Relaxed structures: MnPt5P

In MnPt5P, a fraction x of the P atoms was replaced by As. Every composition used one cell of 14 atoms with 2 of these sites, and the atoms and the lattice relaxed.

MnPt5P (P4/mmm), spin-polarized, relaxed in LDA (our DFT code):
{"group": "P4/mmm", "cell": {"a": 3.866, "c": 6.797}, "sites": [["Mn", "1a", 0, 0, 0], ["P", "1d", 0.5, 0.5, 0.5], ["Pt", "1c", 0.5, 0.5, 0], ["Pt", "4i", 0, 0.5, 0.2883]]}

Mn2Pt10AsP (I4/mmm), spin-polarized, relaxed in LDA (our DFT code):
{"group": "I4/mmm", "cell": {"a": 5.5, "c": 13.722}, "sites": [["As", "2b", 0, 0, 0.5], ["Mn", "4d", 0, 0.5, 0.25], ["P", "2a", 0, 0, 0], ["Pt", "4e", 0, 0, 0.2517], ["Pt", "16m", 0.2466, 0.2466, 0.109]]}

Mn2Pt10AsP (I4/mmm), spin-polarized, relaxed in r2SCAN (our DFT code):
{"group": "I4/mmm", "cell": {"a": 5.566, "c": 13.987}, "sites": [["As", "2b", 0, 0, 0.5], ["Mn", "4d", 0, 0.5, 0.25], ["P", "2a", 0, 0, 0], ["Pt", "4e", 0, 0, 0.2517], ["Pt", "16m", 0.2465, 0.2465, 0.1076]]}

MnPt5As (P4/mmm), spin-polarized, relaxed in PBEsol (VASP) (doubtful):
{"group": "P4/mmm", "cell": {"a": 3.922, "c": 7.044}, "sites": [["As", "1d", 0.5, 0.5, 0.5], ["Mn", "1a", 0, 0, 0], ["Pt", "1c", 0.5, 0.5, 0], ["Pt", "4i", 0, 0.5, 0.275]]}

MnPt5As (P4/mmm), spin-polarized, relaxed in LDA (our DFT code):
{"group": "P4/mmm", "cell": {"a": 3.888, "c": 7.012}, "sites": [["As", "1d", 0.5, 0.5, 0.5], ["Mn", "1a", 0, 0, 0], ["Pt", "1c", 0.5, 0.5, 0], ["Pt", "4i", 0, 0.5, 0.2738]]}

MnPt5As (P4/mmm), spin-polarized, relaxed in r2SCAN (our DFT code):
{"group": "P4/mmm", "cell": {"a": 3.946, "c": 7.109}, "sites": [["As", "1d", 0.5, 0.5, 0.5], ["Mn", "1a", 0, 0, 0], ["Pt", "1c", 0.5, 0.5, 0], ["Pt", "4i", 0, 0.5, 0.2773]]}
